Relaxed point defects in Mg14CdZnO16 (P4/mmm)

Each is one defect in a periodic cell, named by the atoms that it adds and removes. Nearby atoms may have rearranged, and its site needn't be the most stable one. Unless it was free, the lattice is the bulk crystal's, which may come from another functional.

O in place of one Cd atom (Cd2Mg42O49Zn3, charge +2), loosely relaxed in r2SCAN:
96
Lattice="0 8.5032 4.259 -8.5032 0 4.259 8.5032 0 8.518" pbc="T T T"
O -0.547 0.006 2.128
O -0.027 2.184 2.13
O -2.114 2.099 4.236
Mg 0.002 2.121 4.23
O -6.384 2.105 4.253
Mg -4.249 2.109 4.262
O 2.108 2.109 4.257
O -4.249 4.241 4.271
Mg -2.134 4.241 4.257
O -0.015 4.244 4.253
Mg 2.115 4.243 4.259
O -2.121 6.393 4.279
Mg -0.006 6.366 4.286
Mg -6.389 2.046 6.387
O -4.246 2.101 6.381
Mg -2.157 2.135 6.397
Mg 2.151 2.139 6.378
O 4.242 2.113 6.388
O -0.007 2.213 6.384
O -6.396 4.22 6.39
Zn -4.272 4.205 6.388
O -2.118 4.227 6.383
Mg 0.005 4.213 6.377
O 2.089 4.273 6.379
Zn 4.225 4.264 6.38
Mg -2.138 6.252 6.391
O -0.042 6.305 6.377
Mg -6.365 6.352 6.397
O -4.215 6.427 6.389
Mg 2.108 6.437 6.379
O -1.92 8.501 6.389
Mg 6.345 0 8.425
Mg 2.129 8.493 8.426
O 8.452 0 8.493
Mg -4.267 2.113 8.51
O -2.123 2.119 8.516
O 2.124 2.116 8.521
Mg 4.255 2.13 8.517
O 6.383 2.107 8.535
Mg 0 2.184 8.516
O -4.262 4.248 8.503
Mg -2.135 4.241 8.527
O 4.246 4.246 8.515
O -0.008 4.254 8.5
Mg 2.122 4.263 8.505
O -6.391 6.382 8.504
Mg -4.253 6.373 8.518
O -2.116 6.389 8.496
Mg 0 6.355 8.483
O 2.109 6.382 8.512
Mg 4.238 6.373 8.503
O -4.209 8.494 8.469
O -0.041 8.492 8.539
O 4.243 8.493 8.516
Mg -6.39 8.498 8.601
Mg -2.15 8.494 8.61
Cd -0.003 0.003 10.639
Mg -2.166 2.162 10.634
O -0.011 2.231 10.645
Mg 6.366 2.239 10.645
O -2.12 4.246 10.644
Mg -0.002 4.249 10.644
O 2.123 4.24 10.649
Zn 4.231 4.264 10.643
O 6.387 4.262 10.648
Mg 2.152 6.348 10.639
Mg 6.34 6.347 10.636
O -4.249 6.379 10.633
O -6.248 8.496 10.632
Cd 0.017 8.492 10.65
Mg 4.24 8.499 10.616
O 6.262 8.5 10.63
Mg 2.139 2.15 10.653
O 4.294 2.064 10.65
Mg -2.158 6.334 10.654
O -0.003 6.265 10.65
O 4.25 6.388 10.653
Mg -4.261 8.49 10.653
O -2.229 8.491 10.661
O 2.233 8.495 10.658
Mg -0.001 2.136 12.801
O -0.002 4.235 12.794
Mg 2.128 4.229 12.782
Mg -2.137 4.255 12.763
Mg 0.002 6.309 12.776
O -2.121 6.377 12.777
O 2.128 6.378 12.788
Mg 4.258 6.366 12.782
Mg -2.2 8.498 12.77
O -0.004 8.497 12.774
Mg 2.185 8.5 12.772
O 4.286 8.501 12.829
Mg -0.003 4.281 14.913
O -0.01 6.278 14.909
O 2.197 8.502 14.91
Mg 4.144 8.5 14.924

O in place of one Cd atom (Cd2Mg42O49Zn3, charge -2), loosely relaxed in r2SCAN:
96
Lattice="0 8.5032 4.259 -8.5032 0 4.259 8.5032 0 8.518" pbc="T T T"
Mg -2.034 2.033 2.146
O 0.015 2.338 2.094
O -0.506 0.507 4.077
Mg 2.324 0.026 4.163
O 2.141 2.14 4.245
Mg -4.284 2.155 4.232
O -2.227 2.23 4.231
Mg 0.023 2.314 4.15
Mg -2.155 4.287 4.231
O 0.003 4.3 4.233
Mg -6.415 0.002 4.349
Mg -0.001 6.417 4.35
O 0.003 8.501 4.31
Mg -4.238 0.001 6.344
Mg -2.147 2.147 6.314
Mg -0.001 4.236 6.344
O -6.18 0.016 6.369
O 2.278 0.009 6.369
O 6.258 0 6.362
Mg -6.443 2.068 6.374
O -4.253 2.131 6.372
Mg 2.153 2.138 6.355
O 4.265 2.115 6.363
O 0.007 2.255 6.362
O 2.125 4.231 6.364
O -6.379 4.273 6.372
Zn -4.258 4.256 6.357
O -2.13 4.253 6.372
O -0.016 6.179 6.37
O -4.271 6.378 6.372
Mg -2.07 6.441 6.369
Mg 2.033 6.471 6.419
O -2.34 8.487 6.352
Mg -0.025 6.183 8.422
O 0.523 7.98 8.399
Mg -2.313 8.483 8.407
O -4.197 0.003 8.503
Mg -2.15 0 8.485
O -0.003 0.005 8.472
Mg -4.236 2.15 8.483
O -2.124 2.123 8.485
O 2.13 2.117 8.492
Mg 4.278 2.108 8.513
O 6.388 2.115 8.499
Mg -0.001 2.151 8.484
Mg -2.151 4.233 8.483
O -0.004 4.201 8.504
Mg 2.164 4.221 8.488
O 4.288 4.214 8.495
Mg -6.366 4.285 8.502
O -4.253 4.252 8.504
O 2.24 6.266 8.505
Mg 4.284 6.338 8.488
O -6.381 6.384 8.508
Mg -4.281 6.366 8.502
O -2.135 6.362 8.501
O -4.299 8.5 8.491
Cd 0.004 8.5 10.531
O 2.241 0 10.606
Mg 4.216 0.001 10.613
Mg -2.137 2.135 10.638
Mg 2.135 2.136 10.639
O 4.226 2.121 10.622
O 0 2.248 10.622
O -2.115 4.237 10.621
Mg 0.003 4.23 10.646
O 2.116 4.237 10.626
Zn 4.273 4.228 10.63
Zn -4.269 4.267 10.631
O 6.383 4.276 10.622
O -0.009 6.226 10.627
Mg -2.137 6.348 10.612
Mg 2.152 6.35 10.586
O -4.228 6.377 10.623
O 4.266 6.386 10.626
Mg 6.367 6.368 10.636
O -2.255 8.496 10.62
Mg 4.274 8.5 10.645
Cd 0 0 10.67
O 0.001 4.259 12.744
O 4.219 4.284 12.749
Mg 0.003 6.343 12.737
O -2.115 6.371 12.748
O 2.119 6.385 12.741
Mg 2.16 8.501 12.738
O 4.244 8.501 12.743
O 2.121 2.135 12.756
Mg -2.109 4.222 12.772
Mg 2.115 4.253 12.762
Mg 4.252 6.389 12.761
O 6.37 6.384 12.752
Mg 0.003 2.089 12.861
Mg 6.414 8.5 12.862
Mg 0 4.284 14.872
O 0 6.26 14.864
Mg 2.135 6.37 14.895

O in place of one Cd atom (Cd2Mg42O49Zn3, charge -4), loosely relaxed in r2SCAN:
96
Lattice="0 8.5032 4.259 -8.5032 0 4.259 8.5032 0 8.518" pbc="T T T"
O -1.1 1.09 2.122
O 0.6 2.649 2.118
Mg -1.906 0.049 3.721
Mg -0.053 1.881 3.698
O -6.302 2.1 4.233
O -2.093 6.308 4.237
Mg -4.235 2.082 4.255
O 2.222 2.088 4.28
O -2.171 2.176 4.274
Mg -2.078 4.24 4.256
O 0.007 4.298 4.256
O 0.083 8.428 4.314
Mg 0.02 6.388 4.366
Cd -0.016 0.019 6.311
Mg -2.1 2.103 6.339
Mg 2.125 2.12 6.338
Mg 0.046 4.196 6.334
Mg -6.175 2.062 6.399
O -4.183 2.102 6.392
O 4.258 2.104 6.394
Zn -4.245 4.242 6.386
O -2.1 4.183 6.393
O 2.14 4.225 6.382
O -6.247 4.394 6.387
O -4.403 6.241 6.385
Mg -2.051 6.169 6.404
O 0.019 6.167 6.404
Mg -6.382 6.379 6.402
Mg 2.082 6.424 6.377
O -2.653 7.889 6.39
O 0.016 2.238 6.472
Mg 0.019 6.357 8.437
Mg 2.145 8.485 8.436
O 4.183 0.009 8.508
Mg -4.214 2.099 8.541
O -2.116 2.117 8.532
O 2.131 2.126 8.51
Mg 4.237 2.091 8.485
Mg 0.008 2.164 8.52
O 6.318 2.191 8.481
Mg -6.391 4.211 8.46
O -4.215 4.213 8.544
Mg -2.101 4.211 8.544
O 0.024 4.24 8.527
Mg 2.123 4.24 8.502
O 4.248 4.256 8.532
O -2.09 6.276 8.54
O 2.162 6.341 8.52
O -6.368 6.368 8.546
Mg -4.213 6.392 8.456
Mg 4.262 6.382 8.5
O 0.09 8.406 8.46
O -4.289 8.5 8.514
O 4.262 8.479 8.522
Mg -6.385 8.487 8.629
Mg 6.617 0.048 9.075
O 4.191 2.103 10.621
O 0.003 2.266 10.576
Mg 6.133 2.375 10.616
Zn -4.261 4.256 10.622
O 2.109 4.251 10.649
O 6.4 4.315 10.623
O 0.011 6.243 10.641
O -4.226 6.361 10.64
Mg -2.123 6.376 10.597
Mg 2.136 6.369 10.649
O 4.255 6.395 10.649
Mg -4.196 8.46 10.594
O 2.26 8.491 10.642
O 6.235 8.499 10.563
Cd -0.056 0.053 10.713
Mg -2.121 2.116 10.695
Mg 2.095 2.139 10.686
O -2.109 4.242 10.653
Mg 0.006 4.238 10.684
Zn 4.188 4.316 10.663
Mg 6.367 6.41 10.688
O -6.166 8.486 10.665
O -2.235 8.487 10.722
Mg 4.265 8.495 10.684
O 4.275 4.233 12.724
Mg -2.094 4.27 12.743
O 2.111 6.389 12.743
Mg 2.096 4.212 12.845
O -0.009 4.314 12.766
O -2.125 6.373 12.766
Mg 0.004 6.364 12.758
Mg 4.298 6.413 12.849
Mg -2.164 8.496 12.773
O 0.011 8.491 12.766
Mg 2.137 8.498 12.761
Mg -0.05 1.918 13.296
Mg 0.045 4.384 14.92
O 0.007 6.311 14.883
O 2.194 8.498 14.888
Mg 4.12 8.459 14.913

O in place of one Cd atom (Cd2Mg42O49Zn3, charge +1, atomic moments summing to 0.9 μB), loosely relaxed in r2SCAN:
96
Lattice="0 8.5032 4.259 -8.5032 0 4.259 8.5032 0 8.518" pbc="T T T"
O -0.021 2.28 2.124
O -2.119 2.102 4.238
Mg -0.001 2.134 4.193
Mg -4.25 2.115 4.262
O 2.11 2.108 4.255
O -4.251 4.245 4.257
Mg -2.13 4.242 4.258
O -0.012 4.244 4.254
Mg 2.116 4.243 4.255
O -2.123 6.392 4.277
Mg -0.004 6.353 4.318
Mg -6.421 2.061 6.385
O -4.251 2.097 6.379
Mg -2.157 2.139 6.389
Mg 2.151 2.139 6.374
O 4.247 2.105 6.39
O -0.005 2.206 6.384
Zn -4.271 4.207 6.39
O -2.119 4.212 6.382
Mg 0.011 4.21 6.373
O 2.107 4.242 6.383
Mg -8.493 4.282 6.398
O -6.386 4.253 6.386
Zn 4.221 4.263 6.378
Mg -2.111 6.248 6.392
O -0.026 6.214 6.383
Mg -6.36 6.347 6.4
O -4.209 6.432 6.387
Mg 2.079 6.425 6.379
O -1.967 8.5 6.389
O -0.585 8.498 6.387
Mg 6.349 0 8.431
Mg 2.125 8.495 8.417
Mg -4.27 2.117 8.505
O -2.124 2.113 8.518
O 2.125 2.109 8.527
Mg 4.259 2.133 8.524
O 6.379 2.113 8.532
Mg 0 2.177 8.517
O -4.258 4.244 8.507
Mg -2.136 4.236 8.521
O -0.007 4.235 8.516
O 4.248 4.246 8.528
Mg 2.123 4.253 8.505
Mg -0.002 6.343 8.453
O -6.385 6.384 8.507
Mg -4.252 6.366 8.515
O -2.12 6.383 8.503
O 2.111 6.378 8.512
Mg 4.236 6.371 8.501
O -4.21 8.495 8.474
O -0.047 8.491 8.512
O 4.243 8.495 8.515
O 4.287 0 8.566
Mg -6.389 8.497 8.606
Mg -2.148 8.494 8.604
Mg -2.163 2.161 10.641
O -0.011 2.226 10.65
Mg 6.397 2.242 10.646
O -2.115 4.244 10.644
Mg 0.001 4.248 10.645
O 2.119 4.242 10.649
Zn 4.241 4.262 10.647
O 6.383 4.276 10.648
Mg -2.157 6.332 10.648
O -0.005 6.267 10.644
Mg 2.15 6.348 10.634
Mg 6.343 6.346 10.643
O -4.25 6.381 10.636
O 4.248 6.399 10.649
O -6.257 8.494 10.632
Cd 0.015 8.49 10.639
Mg 4.24 8.501 10.617
O 6.261 8.498 10.632
Cd 0 0.003 10.653
O 4.294 2.063 10.651
Mg 2.14 2.151 10.661
Mg -4.271 8.491 10.651
O -2.239 8.491 10.659
O 2.236 8.498 10.653
Mg -0.005 2.146 12.834
O 2.118 2.11 12.771
Mg 2.126 4.239 12.787
Mg -2.135 4.262 12.766
O -0.005 4.251 12.776
Mg 0.002 6.311 12.775
O -2.122 6.385 12.775
O 2.129 6.388 12.782
Mg 4.262 6.366 12.784
Mg -2.197 8.5 12.771
O -0.003 8.495 12.775
Mg 2.186 8.501 12.772
O 8.449 8.5 12.778
O -0.011 6.286 14.908
O 2.206 8.501 14.911
Mg 4.159 8.499 14.925

O in place of one Cd atom (Cd2Mg42O49Zn3, charge -1, atomic moments summing to 0.9 μB), loosely relaxed in r2SCAN:
96
Lattice="0 8.5032 4.259 -8.5032 0 4.259 8.5032 0 8.518" pbc="T T T"
O -0.002 0.005 0.076
Mg -2.075 2.074 2.131
O 0.003 2.321 2.12
O -0.472 0.473 3.933
Mg 2.36 0.011 4.175
O 2.124 2.118 4.248
Mg -4.287 2.157 4.239
O -2.2 2.203 4.235
Mg 0.016 2.355 4.163
Mg -2.156 4.292 4.24
O 0.001 4.32 4.245
Mg 0.001 6.432 4.356
Mg -4.236 -0.001 6.349
Mg -2.157 2.157 6.322
O 0 2.227 6.311
Mg 0.002 4.237 6.349
O -6.203 0.005 6.398
O 6.264 0 6.363
Mg -6.436 2.075 6.386
O -4.253 2.124 6.375
Mg 2.161 2.142 6.353
O 4.261 2.109 6.358
O 2.124 4.228 6.363
O -6.384 4.271 6.378
Zn -4.263 4.259 6.359
O -2.123 4.252 6.377
O -0.004 6.203 6.398
O -4.271 6.385 6.378
Mg -2.076 6.436 6.382
Mg 2.066 6.438 6.396
O -2.322 8.5 6.379
O 0.467 8.037 8.307
Mg -0.011 6.144 8.435
Mg -2.354 8.489 8.422
Mg -2.141 0 8.495
O -0.004 0.005 8.484
Mg -4.231 2.149 8.484
O -2.118 2.118 8.474
Mg 0.002 2.141 8.495
O 2.126 2.109 8.483
Mg 4.274 2.108 8.51
O 6.384 2.117 8.505
Mg -2.148 4.231 8.485
O 0.001 4.179 8.492
Mg 2.168 4.219 8.488
O 4.28 4.22 8.492
Mg -6.367 4.286 8.498
O -4.252 4.25 8.504
O 2.206 6.298 8.5
Mg 4.286 6.334 8.488
O -6.381 6.382 8.512
Mg -4.284 6.364 8.499
O -2.118 6.381 8.503
O -4.319 8.502 8.504
Mg 6.416 0.001 8.606
Mg -6.428 8.502 8.614
O 2.237 0.002 10.604
Mg 4.211 0.004 10.62
Mg -2.133 2.132 10.639
Mg 2.132 2.133 10.649
O 4.227 2.122 10.627
O 0 2.241 10.621
O -2.109 4.239 10.618
Mg 0.006 4.222 10.648
O 2.117 4.236 10.625
Zn 4.271 4.229 10.634
Zn -4.262 4.257 10.628
O 6.382 4.276 10.628
O 0.002 6.245 10.584
Mg -2.142 6.34 10.608
Mg 2.171 6.331 10.593
O -4.228 6.379 10.623
O 4.265 6.388 10.625
Mg 6.369 6.372 10.644
O -2.226 8.502 10.569
Cd 0.013 8.491 10.569
O 2.259 8.501 10.583
Mg 4.282 8.498 10.647
Cd 0.002 0 10.683
O 0 4.263 12.746
O -2.109 6.378 12.737
O 2.116 6.388 12.73
Mg 2.161 8.5 12.749
O 4.24 8.502 12.746
O 2.116 2.129 12.776
Mg -2.111 4.227 12.77
Mg 2.114 4.248 12.768
O 4.224 4.279 12.755
Mg 0.004 6.341 12.75
Mg 4.256 6.389 12.769
O 6.375 6.39 12.771
O -4.179 8.502 12.75
Mg 0 2.088 12.865
Mg -0.003 4.291 14.877
O -0.001 6.267 14.864
Mg 2.131 6.375 14.895

O in place of one Cd atom (Cd2Mg42O49Zn3, charge -3, atomic moments summing to 0.9 μB), loosely relaxed in r2SCAN:
96
Lattice="0 8.5032 4.259 -8.5032 0 4.259 8.5032 0 8.518" pbc="T T T"
O -0.975 0.959 2.132
O 0.394 2.53 2.114
Mg -0.009 1.97 3.93
Mg -1.986 0.002 3.951
O -6.326 2.112 4.236
O -2.107 6.331 4.241
Mg -4.242 2.09 4.261
O 2.181 2.103 4.27
O -2.154 2.157 4.267
Mg -2.088 4.246 4.263
O 0.007 4.275 4.256
Mg 0.017 6.398 4.364
Cd -0.001 0.003 6.349
Mg 2.133 2.124 6.35
Mg 0.03 4.219 6.348
Mg -6.268 2.078 6.39
O -4.215 2.111 6.39
Mg -2.116 2.118 6.354
O 4.26 2.108 6.39
O 0.01 2.244 6.427
Zn -4.248 4.245 6.387
O -2.111 4.214 6.392
O 2.137 4.229 6.385
O -6.296 4.328 6.386
O 0.011 6.185 6.398
O -4.333 6.291 6.386
Mg -2.077 6.262 6.396
Mg -6.365 6.364 6.402
Mg 2.071 6.432 6.385
O -2.537 8.095 6.393
Mg 0.018 6.377 8.43
Mg 2.127 8.483 8.43
O 4.225 0 8.508
Mg -4.233 2.106 8.527
O -2.116 2.116 8.525
O 2.131 2.119 8.512
Mg 4.249 2.098 8.496
Mg 0.008 2.169 8.515
O 6.347 2.162 8.499
Mg -6.386 4.228 8.496
O -4.23 4.225 8.535
Mg -2.109 4.23 8.529
O 0.015 4.242 8.525
Mg 2.125 4.244 8.502
O 4.256 4.247 8.525
O -2.107 6.316 8.535
O 2.157 6.345 8.52
O -6.364 6.361 8.534
Mg -4.233 6.382 8.496
Mg 4.259 6.377 8.502
O -8.435 8.441 8.526
O 0.074 8.426 8.507
O -4.275 8.495 8.518
O 4.262 8.487 8.521
Mg -6.397 8.487 8.624
Mg 6.53 0.014 8.846
O 4.228 2.109 10.632
O 0.007 2.26 10.616
Mg 6.223 2.291 10.637
O -2.11 4.241 10.649
O 2.123 4.247 10.645
Zn -4.26 4.255 10.632
O 6.399 4.283 10.632
O -4.232 6.362 10.644
Mg -2.126 6.366 10.61
Mg 2.141 6.363 10.64
O 4.258 6.384 10.646
Mg -4.218 8.473 10.608
O 6.245 8.499 10.605
Cd -0.026 0.025 10.677
Mg -2.126 2.124 10.681
Mg 2.12 2.136 10.671
Mg 0.009 4.238 10.667
Zn 4.223 4.288 10.65
O 0.01 6.233 10.651
Mg 6.369 6.39 10.674
O -6.185 8.492 10.657
O -2.243 8.493 10.677
O 2.273 8.492 10.652
Mg 4.268 8.495 10.669
O 4.268 4.238 12.739
Mg 2.116 4.224 12.808
Mg -2.1 4.259 12.754
O 0.001 4.279 12.763
Mg 0.01 6.342 12.761
O -2.119 6.373 12.769
O 2.127 6.376 12.755
Mg 4.283 6.392 12.811
Mg -2.168 8.496 12.771
O 0.01 8.495 12.768
Mg 2.162 8.493 12.762
Mg -0.003 2 13.066
Mg 0.046 4.347 14.92
O 0.01 6.28 14.879
O 2.224 8.495 14.881
Mg 4.155 8.462 14.921

O in place of one Zn atom (Cd3Mg42O49Zn2, charge -2), loosely relaxed in r2SCAN:
96
Lattice="0 8.5032 4.259 -8.5032 0 4.259 8.5032 0 8.518" pbc="T T T"
Mg -4.23 0.012 2.129
O -2.232 0.026 2.123
Cd 0.006 0.004 2.126
O 0.042 2.273 2.118
O -2.097 2.107 4.248
O 0.025 0 4.254
Mg 2.194 0.006 4.258
O 2.144 2.137 4.258
Mg -4.23 2.17 4.322
Mg 0.018 2.201 4.251
Mg -2.18 4.24 4.341
O -0.068 4.259 4.307
Mg -0.005 6.321 4.263
O -2.135 6.376 4.265
Mg 2.184 4.272 4.363
O -5.681 3.931 5.988
O 6.247 0.006 6.379
O -4.177 1.906 6.379
Mg -6.24 2.086 6.372
Mg 2.165 2.142 6.387
O 4.258 2.098 6.398
Mg -2.194 2.197 6.38
O 0.034 2.242 6.39
O -2.023 4.241 6.406
Mg -0.016 4.252 6.396
O 2.098 4.253 6.42
Mg -2.215 6.283 6.39
O 0.015 6.257 6.403
Mg -6.267 6.426 6.398
Mg 2.154 6.372 6.401
O -4.244 6.515 6.389
O -6.754 4.58 6.759
Mg -4.239 2.186 8.419
O 8.495 0.005 8.516
O -2.11 2.113 8.517
O 2.131 2.114 8.506
Mg 4.265 2.105 8.501
O 6.399 2.12 8.504
Mg 0.001 2.175 8.503
Mg -2.187 4.246 8.45
O 0.01 4.248 8.526
Mg 2.124 4.245 8.505
O 4.258 4.24 8.5
Mg -4.251 6.319 8.451
Mg -0.003 6.323 8.505
O -2.115 6.369 8.516
O 2.13 6.376 8.521
Mg 4.261 6.374 8.514
Mg -6.302 8.5 8.519
O -4.234 8.487 8.506
Mg -2.175 8.496 8.513
O 4.262 8.479 8.53
O -6.376 6.445 8.587
O -4.252 4.252 8.664
Cd -0.002 0.007 10.647
O 2.255 0.003 10.619
Mg -2.148 2.145 10.631
Mg 2.17 2.121 10.623
O 4.262 2.082 10.594
Mg 6.352 2.142 10.648
O 0.006 2.253 10.63
Mg 0.007 4.244 10.63
O 2.106 4.237 10.596
Zn 4.291 4.235 10.589
O 6.403 4.236 10.582
O 0.022 6.237 10.645
Mg -2.137 6.336 10.634
Mg 2.168 6.348 10.638
O 4.253 6.404 10.614
Mg -4.221 8.45 10.631
O -2.219 8.435 10.645
Cd 0.004 8.502 10.641
O 2.263 8.497 10.643
Mg 4.26 8.499 10.639
Zn -4.225 4.247 10.654
O -2.08 4.243 10.66
Mg 8.39 4.268 10.659
O -4.241 6.384 10.674
Mg 6.33 6.355 10.653
O -6.24 8.49 10.665
O 4.323 4.228 12.542
O 2.132 2.056 12.699
Mg 2.224 4.224 12.666
Mg 0.036 2.172 12.775
Mg -2.107 4.241 12.753
O 0.042 4.246 12.774
Mg 0.015 6.318 12.794
Mg 4.261 6.281 12.848
O -2.119 6.362 12.763
O 2.135 6.363 12.774
Mg -2.174 8.496 12.761
O 0.019 8.496 12.772
Mg 2.194 8.49 12.763
O 4.259 8.502 12.752
Mg 6.327 8.484 12.781
O -0.106 6.291 14.905

O in place of one Zn atom (Cd3Mg42O49Zn2, charge -4), loosely relaxed in r2SCAN:
96
Lattice="0 8.5032 4.259 -8.5032 0 4.259 8.5032 0 8.518" pbc="T T T"
Mg -4.24 0.014 2.137
O -2.219 0.027 2.144
Cd 0.063 0.058 2.133
O -0.148 2.25 2.091
Mg 2.2 0.052 4.224
Mg 0.068 2.261 4.199
Mg -6.28 0.017 4.28
O -4.225 0.04 4.287
Mg -2.166 0.042 4.259
O -2.068 2.094 4.305
Mg -4.218 2.319 4.338
Mg 0.034 6.259 4.254
O -2.123 6.359 4.307
O 0.001 8.487 4.264
O 2.167 2.101 4.383
Mg -2.073 4.224 4.456
Mg 2.163 4.243 4.506
O -0.15 4.254 4.516
O -5.277 4.407 5.455
Mg -5.972 2.792 6.322
Mg -4.244 0.021 6.374
Cd 0.019 0.015 6.388
O -4.175 1.992 6.444
Mg 2.159 2.102 6.432
O 4.273 2.082 6.41
Mg -2.171 2.194 6.417
Mg -6.128 5.868 6.442
Mg -2.175 6.331 6.435
Mg 2.15 6.385 6.419
O 0.031 2.239 6.47
O -2.048 4.253 6.504
Mg -0.037 4.253 6.482
O 2.096 4.253 6.492
O 0.016 6.275 6.458
O -4.186 6.564 6.498
O -6.953 4.224 7.04
O 6.387 2.103 8.447
O 4.252 4.245 8.445
O -4.229 0.002 8.531
O -0.014 0.003 8.524
O 4.271 0.026 8.495
Mg 0.006 2.149 8.539
O 2.132 2.114 8.511
Mg 4.276 2.077 8.49
Mg -4.244 2.152 8.506
O 0.004 4.248 8.548
Mg 2.118 4.249 8.515
Mg -2.212 4.25 8.491
Mg -4.241 6.363 8.505
Mg 0.007 6.352 8.522
O 2.138 6.381 8.523
Mg 4.271 6.417 8.482
O 0.037 8.5 8.527
O -2.113 2.105 8.552
O -6.35 6.399 8.603
O -2.104 6.393 8.558
O -4.262 4.248 8.699
Zn 4.327 4.258 10.436
O 6.457 4.258 10.386
O 4.263 2.064 10.539
O 4.255 6.406 10.523
O 2.268 0.074 10.648
Mg -2.129 2.096 10.64
Mg 2.193 2.118 10.62
O 0.006 2.237 10.634
O -2.079 4.241 10.636
Mg -0.008 4.245 10.594
O 2.098 4.246 10.553
Mg 8.373 4.241 10.57
O 0.002 6.25 10.623
Mg -2.135 6.376 10.631
Mg 2.192 6.392 10.615
O 6.268 8.476 10.642
Mg 6.321 2.181 10.652
Zn -4.22 4.245 10.667
Mg 6.312 6.303 10.678
O -4.223 6.398 10.67
O -6.219 8.409 10.672
O -2.225 8.477 10.664
O 2.275 8.5 10.652
Mg 4.271 8.454 10.676
O 4.703 4.147 12.231
Mg 2.067 4.262 12.541
O 2.124 2.14 12.725
Mg -2.089 4.24 12.684
O 0.029 4.246 12.694
O -2.113 6.38 12.71
O 2.072 6.415 12.663
Mg 0.014 2.14 12.794
Mg 0.011 6.343 12.784
Mg 2.238 8.432 12.818
Mg 6.318 8.441 12.804
Mg -2.165 8.487 12.782
Mg 4.214 5.9 13.062
O -0.11 6.241 14.883
Cd 0.063 8.435 14.92

O in place of one Zn atom (Cd3Mg42O49Zn2, charge -1, atomic moments summing to 0.9 μB), loosely relaxed in r2SCAN:
96
Lattice="0 8.5032 4.259 -8.5032 0 4.259 8.5032 0 8.518" pbc="T T T"
O -2.244 0.031 2.124
O 0.05 2.265 2.119
O -2.11 2.122 4.246
O 2.14 2.134 4.239
O -4.247 0 4.253
O 0.016 0.003 4.256
Mg -4.241 2.147 4.291
Mg 0.017 2.186 4.257
Mg -2.163 4.245 4.333
O 0.001 4.254 4.262
Mg 0.002 6.323 4.271
O -2.128 6.373 4.261
Mg 2.181 4.274 4.367
O -5.434 3.908 6.021
O -4.21 1.942 6.381
Mg -6.293 2.044 6.37
Mg 2.163 2.142 6.388
O 4.256 2.098 6.401
Mg -2.183 2.201 6.378
O 0.034 2.24 6.384
O -2.017 4.241 6.385
Mg -0.007 4.248 6.397
O 2.102 4.251 6.422
O 0.017 6.249 6.393
Mg -2.223 6.281 6.39
Mg 2.153 6.362 6.399
Mg -6.29 6.461 6.406
O -4.258 6.519 6.384
Cd -0.011 8.49 6.386
O -6.61 4.484 6.63
Mg -2.192 4.246 8.446
Mg -4.247 6.318 8.447
O 4.254 0.004 8.497
O 8.499 0 8.513
O -2.118 2.115 8.51
O 2.126 2.115 8.507
Mg 4.257 2.112 8.504
O 6.391 2.125 8.51
Mg -4.245 2.184 8.458
Mg -0.005 2.178 8.503
O 0.005 4.248 8.524
Mg 2.121 4.245 8.508
O 4.26 4.243 8.517
Mg -0.004 6.321 8.505
O -2.117 6.374 8.516
O 2.131 6.374 8.521
Mg 4.262 6.375 8.516
Mg -6.315 8.499 8.518
Mg -2.181 8.497 8.513
Mg 2.185 8.498 8.522
O 4.254 8.486 8.526
O -6.376 6.419 8.553
O -4.259 4.253 8.658
Cd -0.012 0.004 10.646
O 2.245 0.026 10.631
Mg 4.263 0.018 10.647
Mg -2.151 2.15 10.629
Mg 2.155 2.131 10.622
O 4.256 2.107 10.617
Mg 6.351 2.141 10.647
O 0.002 2.254 10.637
Mg -0.004 4.247 10.621
O 2.108 4.24 10.606
Zn 4.28 4.247 10.59
O 6.394 4.241 10.618
O 0.013 6.242 10.649
Mg -2.145 6.336 10.637
Mg 2.158 6.351 10.635
O 4.252 6.389 10.628
Mg -4.234 8.443 10.634
O -2.236 8.469 10.644
Cd -0.005 8.502 10.64
O 2.257 8.494 10.645
Mg 4.255 8.5 10.641
O 6.247 8.498 10.643
Zn -4.225 4.249 10.654
O -2.087 4.245 10.665
Mg 8.409 4.255 10.655
O -4.245 6.385 10.672
Mg 6.34 6.354 10.657
O -6.248 8.479 10.656
O 4.282 4.24 12.574
O 2.117 2.089 12.736
Mg 2.186 4.223 12.66
Mg 0.014 2.166 12.771
Mg -2.112 4.246 12.758
O 0.043 4.243 12.783
Mg 0.017 6.32 12.784
Mg 4.254 6.324 12.841
O -2.11 6.367 12.778
O 2.134 6.352 12.783
Mg -2.18 8.501 12.764
O 0.014 8.492 12.773
Mg 2.185 8.499 12.763
Mg 6.325 8.491 12.783
O -0.025 6.26 14.911
